Relaxed surfaces of Y4AsSb3O16 (C2)

Miller indices refer to the conventional cell with roughly a = 7.0 Å, b = 11.0 Å, c = 7.7 Å, beta = 93.4°. A slab's termination, or an adsorbate's site, needn't be the most stable one. Unless it was free, the lattice is the bulk crystal's, which may come from another functional.

A (001) slab (3 As, 48 O, 9 Sb and 12 Y atoms), relaxed in r2SCAN:
72
Lattice="7.3091 0 0 0 11.1398 0 0 0 26.9004" pbc="T T F"
O 3.802 1.25 7.421
O 3.173 3.918 7.945
O 0.53 2.477 8.093
Y 5.849 1.275 8.262
Sb 2.399 2.059 8.424
O 6.951 10.585 8.432
O 5.486 5.553 9.516
O 1.413 8.825 9.522
O 2.251 0.493 9.559
O 5.222 2.962 9.64
Sb 3.884 4.407 9.683
As 7.259 9.628 9.801
Y 0.018 4.086 9.864
Y 3.492 9.726 9.92
O 1.686 5.694 9.973
O 5.802 8.717 10.004
O 5.05 0.311 10.098
O 2.29 3.086 10.149
O 7.14 2.164 11.123
O 3.393 7.852 11.258
O 0.221 10.508 11.265
O 3.833 5.116 11.456
Y 5.515 6.864 11.53
Sb 5.485 1.359 11.62
Sb 1.886 6.71 11.574
Y 1.827 1.243 11.679
O 0.287 7.682 11.9
O 3.274 10.562 11.916
O 7.116 4.926 11.983
O 3.879 2.216 12.077
O 5.258 8.639 13.085
O 5.832 0.31 13.165
O 1.406 3.117 13.286
O 2.15 5.915 13.275
As 0 4.066 13.45
Y 3.655 4.099 13.45
Sb 3.655 9.534 13.45
Y 0 9.568 13.45
O 5.903 3.117 13.615
O 5.159 5.915 13.625
O 1.477 0.31 13.736
O 2.051 8.639 13.816
O 3.431 2.216 14.824
O 0.193 4.926 14.917
O 7.022 7.682 15.001
O 4.035 10.562 14.985
Y 5.482 1.243 15.221
Sb 1.824 1.359 15.281
Sb 5.423 6.71 15.327
O 3.476 5.116 15.444
Y 1.794 6.864 15.371
O 3.916 7.852 15.643
O 7.088 10.508 15.635
O 0.169 2.164 15.777
O 2.259 0.311 16.803
O 5.019 3.086 16.751
O 5.623 5.694 16.928
O 1.507 8.717 16.897
Y 7.291 4.086 17.037
Y 3.818 9.726 16.98
As 0.05 9.628 17.099
Sb 3.425 4.407 17.217
O 5.058 0.493 17.341
O 2.087 2.962 17.26
O 1.823 5.553 17.384
O 5.896 8.825 17.379
Sb 4.91 2.059 18.476
O 0.358 10.585 18.469
Y 1.46 1.275 18.639
O 6.779 2.477 18.807
O 4.136 3.918 18.956
O 3.507 1.25 19.48
